Relaxed crystal structures

KNaSe (Pnma), relaxed in r2SCAN:
{"group": "Pnma", "cell": {"a": 8.068, "b": 4.806, "c": 8.655}, "sites": [["K", "4c", 0.0126, 0.25, 0.685], ["Na", "4c", 0.146, 0.25, 0.0749], ["Se", "4c", 0.7803, 0.25, 0.1055]]}

Na4SnSe4 (P-421c), relaxed in r2SCAN:
{"group": "P-42_1c", "cell": {"a": 8.165, "c": 7.297}, "sites": [["Sn", "2a", 0, 0, 0], ["Se", "8e", 0.0961, 0.242, 0.1911], ["Na", "8e", 0.1964, 0.594, 0.0287]]}

Na4SiSe4 (P-421c), relaxed in r2SCAN:
{"group": "P-42_1c", "cell": {"a": 7.995, "c": 7.146}, "sites": [["Si", "2a", 0, 0, 0], ["Se", "8e", 0.0873, 0.2211, 0.1793], ["Na", "8e", 0.199, 0.5917, 0.0285]]}

Na2SiSe3 (Cmc21), relaxed in r2SCAN:
{"group": "Cmc2_1", "cell": {"a": 13.584, "b": 8.073, "c": 6.082}, "sites": [["Na", "8b", 0.1629, 0.346, 0.965], ["Si", "4a", 0, 0.159, 0.5266], ["Se", "8b", 0.1394, 0.2939, 0.4534], ["Se", "4a", 0, 0.1143, 0.9073]]}

Na2ZnSe2 (Ibam), relaxed in r2SCAN:
{"group": "Ibam", "cell": {"a": 6.591, "b": 11.718, "c": 6.107}, "sites": [["Zn", "4a", 0, 0, 0.25], ["Se", "8j", 0.2149, 0.1145, 0], ["Na", "8j", 0.1607, 0.3607, 0]]}

Na2SiSe3 (C2/m), relaxed in r2SCAN:
{"group": "C2/m", "cell": {"a": 7.802, "b": 11.772, "c": 7.572, "beta": 97.08}, "sites": [["Na", "2a", 0, 0, 0], ["Na", "2d", 0, 0.5, 0.5], ["Na", "4g", 0, 0.3085, 0], ["Si", "4i", 0.1275, 0, 0.3603], ["Se", "4i", 0.1752, 0, 0.67], ["Se", "8j", 0.231, 0.1566, 0.247]]}

Na2SiSe3 (C2/m), relaxed in r2SCAN:
{"group": "C2/m", "cell": {"a": 7.515, "b": 12.071, "c": 7.493, "beta": 96.09}, "sites": [["Na", "4g", 0, 0.3086, 0], ["Na", "4h", 0, 0.2567, 0.5], ["Si", "4i", 0.1274, 0, 0.3463], ["Se", "4i", 0.1835, 0, 0.6598], ["Se", "8j", 0.226, 0.1574, 0.2357]]}

Na4SiSe4 (I-42m), relaxed in r2SCAN:
{"group": "I-42m", "cell": {"a": 6.938, "c": 10.406}, "sites": [["Si", "2a", 0, 0, 0], ["Se", "8i", 0.1925, 0.1925, 0.1237], ["Na", "4e", 0, 0, 0.3339], ["Na", "4d", 0, 0.5, 0.25]]}

Na2SiSe3 (C2), relaxed in r2SCAN:
{"group": "C2", "cell": {"a": 13.354, "b": 6.013, "c": 7.932, "beta": 91.46}, "sites": [["Na", "4c", 0.0393, 0, 0.2483], ["Na", "4c", 0.1483, 0.507, 0.5798], ["Si", "4c", 0.2241, 0.4448, 0.1629], ["Se", "4c", 0.0668, 0.5076, 0.2356], ["Se", "4c", 0.1615, 0.0128, 0.6312], ["Se", "4c", 0.234, 0.0626, 0.1057]]}

Na2GeSe3 (C2/m), relaxed in r2SCAN:
{"group": "C2/m", "cell": {"a": 7.554, "b": 12.323, "c": 7.445, "beta": 98.68}, "sites": [["Na", "4g", 0, 0.319, 0], ["Na", "4h", 0, 0.2474, 0.5], ["Ge", "4i", 0.1301, 0, 0.34], ["Se", "4i", 0.1921, 0, 0.6706], ["Se", "8j", 0.2275, 0.1612, 0.2307]]}

CsNaSe (P4/nmm), relaxed in r2SCAN:
{"group": "P4/nmm", "origin": 1, "cell": {"a": 4.991, "c": 8.122}, "sites": [["Na", "2a", 0, 0, 0], ["Se", "2c", 0, 0.5, 0.1944], ["Cs", "2c", 0, 0.5, 0.6517]]}
